Relaxed structures: InSe

In InSe, one In atom in 16 was replaced by Sr, Er or Lu. All runs used one cell of 32 atoms, in which the atoms and the lattice relaxed.

Sr substituting for In in InSe (Fm-3m), 1 in 16, relaxed in r2SCAN:
{"group": "Im-3m", "cell": {"a": 11.792}, "sites": [["In", "6b", 0, 0, 0.5], ["In", "24h", 0, 0.2506, 0.2506], ["Se", "8c", 0.25, 0.25, 0.25], ["Se", "12d", 0, 0.25, 0.5], ["Se", "12e", 0, 0, 0.2552], ["Sr", "2a", 0, 0, 0]]}

Sr substituting for In in InSe (Fm-3m), 1 in 16, relaxed in PBEsol:
{"group": "Im-3m", "cell": {"a": 11.68}, "sites": [["In", "6b", 0, 0, 0.5], ["In", "24h", 0, 0.2505, 0.2505], ["Se", "8c", 0.25, 0.25, 0.25], ["Se", "12d", 0, 0.25, 0.5], ["Se", "12e", 0, 0, 0.2552], ["Sr", "2a", 0, 0, 0]]}

Sr substituting for In in InSe (Fm-3m), 1 in 16, relaxed in HSE06:
{"group": "Im-3m", "cell": {"a": 11.782}, "sites": [["In", "6b", 0, 0, 0.5], ["In", "24h", 0, 0.2505, 0.2505], ["Se", "8c", 0.25, 0.25, 0.25], ["Se", "12d", 0, 0.25, 0.5], ["Se", "12e", 0, 0, 0.255], ["Sr", "2a", 0, 0, 0]]}

Lu substituting for In in InSe (Fm-3m), 1 in 16, relaxed in r2SCAN:
{"group": "Im-3m", "cell": {"a": 11.771}, "sites": [["In", "6b", 0, 0, 0.5], ["In", "24h", 0, 0.2507, 0.2507], ["Lu", "2a", 0, 0, 0], ["Se", "8c", 0.25, 0.25, 0.25], ["Se", "12d", 0, 0.25, 0.5], ["Se", "12e", 0, 0, 0.2399]]}

Lu substituting for In in InSe (Fm-3m), 1 in 16, relaxed in PBEsol:
{"group": "Im-3m", "cell": {"a": 11.655}, "sites": [["In", "6b", 0, 0, 0.5], ["In", "24h", 0, 0.2507, 0.2507], ["Lu", "2a", 0, 0, 0], ["Se", "8c", 0.25, 0.25, 0.25], ["Se", "12d", 0, 0.25, 0.5], ["Se", "12e", 0, 0, 0.2405]]}

Lu substituting for In in InSe (Fm-3m), 1 in 16, relaxed in HSE06:
{"group": "Im-3m", "cell": {"a": 11.769}, "sites": [["In", "6b", 0, 0, 0.5], ["In", "24h", 0, 0.2507, 0.2507], ["Lu", "2a", 0, 0, 0], ["Se", "8c", 0.25, 0.25, 0.25], ["Se", "12d", 0, 0.25, 0.5], ["Se", "12e", 0, 0, 0.2403]]}
